Relaxed crystal structures

La3As4 (I4/mmm), relaxed in r2SCAN+rVV10:
{"group": "I4/mmm", "cell": {"a": 4.273, "c": 22.557}, "sites": [["La", "2a", 0, 0, 0], ["La", "4e", 0, 0, 0.3166], ["As", "4e", 0, 0, 0.1807], ["As", "4e", 0, 0, 0.4486]]}

La3As4 (P21/m), relaxed in r2SCAN+rVV10:
{"group": "P2_1/m", "cell": {"a": 4.345, "b": 4.465, "c": 20.093, "beta": 85.7}, "sites": [["As", "2e", 0.8853, 0.25, -0.0093], ["La", "2e", 0.3443, 0.25, 0.1142], ["As", "2e", 0.8366, 0.75, 0.1235], ["As", "2e", 0.3273, 0.25, 0.2681], ["La", "2e", 0.8285, 0.75, 0.2725], ["La", "2e", 0.2751, 0.25, 0.423], ["As", "2e", 0.7755, 0.75, 0.4238]]}

La3As4 (Fdd2), relaxed in r2SCAN+rVV10:
{"group": "Fdd2", "cell": {"a": 12.392, "b": 13.377, "c": 9.116}, "sites": [["La", "8a", 0, 0, 0], ["La", "16b", 0.0693, 0.1979, 0.6054], ["As", "16b", 0.0469, 0.1328, 0.278], ["As", "16b", 0.0944, 0.4718, 0.1862]]}

La3As4 (C2/m), relaxed in r2SCAN+rVV10:
{"group": "C2/m", "cell": {"a": 6.196, "b": 18.499, "c": 34.722, "beta": 89.05}, "sites": [["As", "4i", 0.1718, 0, 0.0165], ["As", "8j", 0.1701, 0.1936, 0.0392], ["As", "8j", 0.1864, 0.3868, 0.012], ["La", "4i", 0.2899, 0, 0.1033], ["La", "8j", 0.2995, 0.3353, 0.0969], ["As", "4i", 0.7877, 0, 0.1018], ["As", "8j", 0.8046, 0.3346, 0.103], ["As", "4i", 0.2803, 0, 0.1896], ["As", "8j", 0.2808, 0.3332, 0.1882], ["La", "4i", 0.7822, 0, 0.189], ["La", "8j", 0.7803, 0.3322, 0.1897], ["La", "4i", 0.271, 0, 0.2782], ["La", "8j", 0.2714, 0.3336, 0.2774], ["As", "4i", 0.7707, 0, 0.2781], ["As", "8j", 0.771, 0.3333, 0.2777], ["As", "4i", 0.2625, 0, 0.3668], ["As", "8j", 0.2626, 0.3333, 0.3665], ["La", "4i", 0.7626, 0, 0.3668], ["La", "8j", 0.7626, 0.3332, 0.3667], ["La", "4i", 0.2542, 0, 0.4556], ["La", "8j", 0.2542, 0.3333, 0.4555], ["As", "4i", 0.7542, 0, 0.4556], ["As", "8j", 0.7542, 0.3333, 0.4555]]}

La3As4 (P-1), relaxed in r2SCAN+rVV10:
{"group": "P-1", "cell": {"a": 6.214, "b": 6.196, "c": 51.954, "alpha": 92.97, "beta": 92.21, "gamma": 89.63}, "sites": [["As", "2i", 0.1097, 0.9288, 0.0184], ["As", "2i", 0.4404, 0.8129, -0.0043], ["As", "2i", 0.9337, 0.5809, 0.0204], ["As", "2i", 0.2358, 0.4531, 0.0462], ["As", "2i", 0.734, 0.1646, 0.0469], ["La", "2i", 0.102, 0.0795, 0.0814], ["La", "2i", 0.6101, 0.5643, 0.0829], ["As", "2i", 0.5828, 0.0603, 0.0863], ["As", "2i", 0.102, 0.581, 0.0875], ["As", "2i", 0.1334, 0.0954, 0.1428], ["As", "2i", 0.6353, 0.5959, 0.1428], ["La", "2i", 0.6352, 0.0967, 0.1439], ["La", "2i", 0.1364, 0.5957, 0.1442], ["La", "2i", 0.1544, 0.1213, 0.2025], ["La", "2i", 0.6547, 0.6214, 0.2027], ["As", "2i", 0.6547, 0.122, 0.2027], ["As", "2i", 0.1555, 0.6209, 0.203], ["As", "2i", 0.1737, 0.1469, 0.262], ["As", "2i", 0.6739, 0.6473, 0.262], ["La", "2i", 0.6739, 0.1472, 0.2622], ["La", "2i", 0.174, 0.6472, 0.2623], ["La", "2i", 0.1929, 0.1729, 0.3216], ["La", "2i", 0.693, 0.6729, 0.3216], ["As", "2i", 0.6929, 0.1729, 0.3215], ["As", "2i", 0.193, 0.6728, 0.3216], ["As", "2i", 0.2119, 0.1985, 0.381], ["As", "2i", 0.712, 0.6986, 0.381], ["La", "2i", 0.712, 0.1986, 0.3811], ["La", "2i", 0.212, 0.6986, 0.3811], ["La", "2i", 0.231, 0.2243, 0.4405], ["La", "2i", 0.731, 0.7243, 0.4405], ["As", "2i", 0.731, 0.2243, 0.4405], ["As", "2i", 0.231, 0.7243, 0.4405], ["As", "2i", 0.25, 0.25, 0.5], ["La", "2i", 0.75, 0.25, 0.5]]}

La3As4 (Cm), relaxed in r2SCAN+rVV10:
{"group": "Cm", "cell": {"a": 14.37, "b": 4.362, "c": 14.574, "beta": 61.78}, "sites": [["La", "2a", 0.0833, 0, 0.134], ["As", "2a", 0.4218, 0, 0.2262], ["La", "2a", 0.7628, 0, 0.2848], ["As", "2a", 0.0929, 0, 0.3416], ["La", "2a", 0.4175, 0, 0.431], ["As", "2a", 0.7472, 0, 0.4987], ["La", "2a", 0.0753, 0, 0.5671], ["As", "2a", 0.4026, 0, 0.6497], ["La", "2a", 0.7289, 0, 0.7213], ["As", "2a", 0.068, 0, 0.7706], ["La", "2a", 0.4021, 0, 0.8603], ["As", "2a", 0.5457, 0, 0.9568], ["As", "2a", 0.9408, 0, 0.0371], ["As", "2a", 0.715, 0, 0.9613]]}

La3As4 (P-1), relaxed in r2SCAN+rVV10:
{"group": "P-1", "cell": {"a": 4.345, "b": 4.417, "c": 20.721, "alpha": 87.3, "beta": 84.66, "gamma": 89.74}, "sites": [["As", "2i", 0.2032, 0.8725, 0.0275], ["As", "2i", 0.8852, 0.8295, 0.1337], ["La", "2i", 0.3913, 0.3359, 0.1224], ["As", "2i", 0.3448, 0.2987, 0.2746], ["La", "2i", 0.8472, 0.8013, 0.2775], ["La", "2i", 0.2826, 0.2671, 0.4247], ["As", "2i", 0.7832, 0.7666, 0.4259]]}

La3As4 (P-1), relaxed in r2SCAN+rVV10:
{"group": "P-1", "cell": {"a": 4.383, "b": 4.319, "c": 106.643, "alpha": 89.1, "beta": 88.76, "gamma": 89.93}, "sites": [["As", "2i", 0.9852, -0.0045, 0.0114], ["As", "2i", 0.3223, 0.4862, 0.0139], ["As", "2i", 0.2361, 0.475, 0.0365], ["As", "2i", 0.5485, 0.9587, 0.0422], ["As", "2i", 0.2307, 0.9077, 0.0612], ["La", "2i", 0.9915, 0.4127, 0.079], ["As", "2i", 0.4941, 0.9205, 0.081], ["As", "2i", 0.9615, 0.4009, 0.1084], ["La", "2i", 0.457, 0.9019, 0.1089], ["La", "2i", 0.9424, 0.391, 0.1375], ["As", "2i", 0.4416, 0.8913, 0.1376], ["As", "2i", 0.9271, 0.3797, 0.1665], ["La", "2i", 0.4268, 0.8798, 0.1666], ["La", "2i", 0.9116, 0.3686, 0.1955], ["As", "2i", 0.4116, 0.8686, 0.1955], ["As", "2i", 0.8964, 0.3573, 0.2245], ["La", "2i", 0.3964, 0.8574, 0.2245], ["La", "2i", 0.8811, 0.3461, 0.2535], ["As", "2i", 0.3811, 0.8461, 0.2535], ["As", "2i", 0.8658, 0.3349, 0.2825], ["La", "2i", 0.3658, 0.8349, 0.2825], ["La", "2i", 0.8504, 0.3236, 0.3115], ["As", "2i", 0.3504, 0.8236, 0.3115], ["As", "2i", 0.835, 0.3123, 0.3405], ["La", "2i", 0.335, 0.8123, 0.3405], ["La", "2i", 0.8196, 0.301, 0.3695], ["As", "2i", 0.3196, 0.801, 0.3695], ["As", "2i", 0.8042, 0.2897, 0.3985], ["La", "2i", 0.3042, 0.7897, 0.3985], ["La", "2i", 0.7887, 0.2784, 0.4275], ["As", "2i", 0.2887, 0.7784, 0.4275], ["As", "2i", 0.7732, 0.267, 0.4565], ["La", "2i", 0.2732, 0.767, 0.4565], ["La", "2i", 0.7577, 0.2557, 0.4855], ["As", "2i", 0.2577, 0.7557, 0.4855]]}

La3As4 (P-1), relaxed in r2SCAN+rVV10:
{"group": "P-1", "cell": {"a": 8.755, "b": 4.373, "c": 52.417, "alpha": 89.3, "beta": 90.11, "gamma": 90.33}, "sites": [["As", "2i", 0.9424, 0.033, 0.0216], ["As", "2i", 0.1051, 0.4768, 0.0345], ["As", "2i", 0.7532, 0.4274, 0.0044], ["As", "2i", 0.3429, 0.0666, 0.0515], ["As", "2i", 0.4701, 0.8081, 0.0171], ["La", "2i", 0.2455, 0.5625, 0.0889], ["La", "2i", 0.7625, 0.5561, 0.0871], ["As", "2i", 0.5131, 0.0483, 0.089], ["As", "2i", 0.9946, 0.0554, 0.09], ["As", "2i", 0.249, 0.5531, 0.1475], ["As", "2i", 0.7468, 0.5519, 0.1454], ["La", "2i", 0.4972, 0.0521, 0.1472], ["La", "2i", 0.9987, 0.0526, 0.1473], ["La", "2i", 0.2475, 0.5433, 0.206], ["La", "2i", 0.7476, 0.5435, 0.2054], ["As", "2i", 0.4978, 0.043, 0.2055], ["As", "2i", 0.9964, 0.043, 0.2058], ["As", "2i", 0.2479, 0.5346, 0.2645], ["As", "2i", 0.7476, 0.5346, 0.2642], ["La", "2i", 0.498, 0.0348, 0.2646], ["La", "2i", 0.9976, 0.0348, 0.2647], ["La", "2i", 0.2484, 0.526, 0.3235], ["La", "2i", 0.7482, 0.526, 0.3234], ["As", "2i", 0.4983, 0.026, 0.3233], ["As", "2i", 0.9982, 0.026, 0.3233], ["As", "2i", 0.2489, 0.5173, 0.3822], ["As", "2i", 0.7488, 0.5173, 0.3822], ["La", "2i", 0.4989, 0.0174, 0.3823], ["La", "2i", 0.9988, 0.0174, 0.3823], ["La", "2i", 0.2494, 0.5087, 0.4412], ["La", "2i", 0.7494, 0.5087, 0.4411], ["As", "2i", 0.4994, 0.0087, 0.4411], ["As", "2i", 0.9994, 0.0087, 0.4411], ["As", "2i", 0.25, 0.5, 0.5], ["La", "1b", 0, 0, 0.5], ["La", "1f", 0.5, 0, 0.5]]}

La7As8 (P-1), relaxed in r2SCAN+rVV10:
{"group": "P-1", "cell": {"a": 4.358, "b": 4.388, "c": 45.38, "alpha": 88.76, "beta": 87.54, "gamma": 89.9}, "sites": [["As", "2i", 0.2079, 0.8756, 0.0126], ["As", "2i", 0.9186, 0.8475, 0.061], ["La", "2i", 0.422, 0.3519, 0.0559], ["As", "2i", 0.412, 0.3326, 0.1251], ["La", "2i", 0.9149, 0.8355, 0.1265], ["La", "2i", 0.3856, 0.3189, 0.1935], ["As", "2i", 0.8864, 0.8185, 0.1938], ["As", "2i", 0.3558, 0.3029, 0.2616], ["La", "2i", 0.856, 0.8032, 0.2618], ["La", "2i", 0.3257, 0.2879, 0.3298], ["As", "2i", 0.8258, 0.7878, 0.3298], ["As", "2i", 0.2954, 0.2727, 0.3978], ["La", "2i", 0.7955, 0.7727, 0.3979], ["La", "2i", 0.2651, 0.2576, 0.466], ["As", "2i", 0.7651, 0.7576, 0.4659]]}

La3As4 (P2/c), relaxed in r2SCAN+rVV10:
{"group": "P2/c", "cell": {"a": 40.802, "b": 6.218, "c": 6.224, "beta": 90.62}, "sites": [["La", "4g", 0.0377, 0.25, 0.0027], ["La", "4g", 0.1132, 0.25, 0.5081], ["La", "4g", 0.1886, 0.2499, 0.0135], ["La", "4g", 0.2642, 0.25, 0.5192], ["La", "4g", 0.3388, 0.2497, 0.0253], ["La", "4g", 0.4165, 0.2367, 0.5429], ["As", "4g", 0.0378, 0.25, 0.5027], ["As", "4g", 0.1133, 0.2499, 0.008], ["As", "4g", 0.1889, 0.2502, 0.5136], ["As", "4g", 0.2642, 0.2496, 0.0186], ["As", "4g", 0.3399, 0.2502, 0.5261], ["As", "4g", 0.4125, 0.2662, 0.0515], ["As", "4g", 0.4633, 0.1437, 0.8992], ["As", "4g", 0.4898, 0.3256, 0.4374]]}
